Relaxed structures: CdCl2 on CdPSe3

In the stack, the two sheets are strained by up to about 3% to share a cell.

The stack (Cd21Cl26P8Se24), relaxed in r2SCAN+rVV10:
79
Lattice="13.4311 0 0 -6.7156 11.6317 0 0 0 23.9372" pbc="T T F"
Se -1.027 2.029 7.035
Se 5.688 2.029 7.035
Se 2.114 3.912 7.037
Se 8.83 3.91 7.035
Se -1.089 5.693 7.034
Se 5.629 5.691 7.035
Se -4.384 7.844 7.035
Se 2.329 7.843 7.033
Se -1.241 9.728 7.033
Se 5.472 9.729 7.034
Se -4.446 11.506 7.032
Se 2.27 11.507 7.037
P -3.356 9.694 7.647
P 3.357 9.691 7.65
P -0.002 3.879 7.651
P 6.716 3.877 7.652
Cd 3.358 1.938 8.718
Cd 10.073 1.94 8.721
Cd 0 7.755 8.721
Cd 6.715 7.753 8.718
Cd -0.001 0.001 8.831
Cd 6.716 0 8.832
Cd -3.358 5.815 8.832
Cd 3.357 5.816 8.832
P -0.005 3.88 9.896
P 6.716 3.876 9.9
P -3.354 9.696 9.89
P 3.358 9.688 9.895
Se 1.079 2.066 10.509
Se 7.799 2.06 10.522
Se -2.122 3.84 10.514
Se 4.599 3.851 10.517
Se 1.023 5.725 10.522
Se 7.753 5.723 10.512
Se -2.263 7.888 10.514
Se 4.45 7.87 10.503
Se -5.468 9.658 10.499
Se 1.246 9.653 10.519
Se 4.382 11.534 10.516
Se -2.332 11.554 10.5
Cl 11.68 0.778 13.985
Cl 1.87 1.655 13.99
Cl 5.479 2.55 13.977
Cl 9.094 3.453 13.971
Cl -0.715 4.347 13.979
Cl 2.897 5.242 13.971
Cl 6.498 6.138 13.979
Cl -3.314 7.023 13.979
Cl 0.309 7.922 13.97
Cl 3.919 8.831 13.987
Cl 7.534 9.714 14
Cl -2.272 10.595 13.989
Cl 1.344 11.507 13.972
Cd 0.308 0.172 15.492
Cd 3.929 1.063 15.488
Cd 7.544 1.959 15.48
Cd 11.158 2.858 15.484
Cd 1.345 3.752 15.485
Cd 4.961 4.643 15.482
Cd 8.573 5.537 15.483
Cd -1.239 6.435 15.482
Cd 2.375 7.328 15.483
Cd 5.99 8.222 15.49
Cd -3.822 9.114 15.489
Cd -0.203 10.01 15.484
Cd 3.409 10.909 15.486
Cl 5.993 0.468 16.989
Cl 9.608 1.365 16.989
Cl -0.206 2.261 16.991
Cl 3.411 3.155 16.99
Cl 7.027 4.047 16.988
Cl -2.787 4.942 16.989
Cl 0.826 5.839 16.99
Cl 4.441 6.732 16.991
Cl 8.059 7.623 16.992
Cl -1.757 8.518 16.991
Cl 1.857 9.416 16.991
Cl 5.473 10.311 16.995
Cl -4.338 11.204 16.993
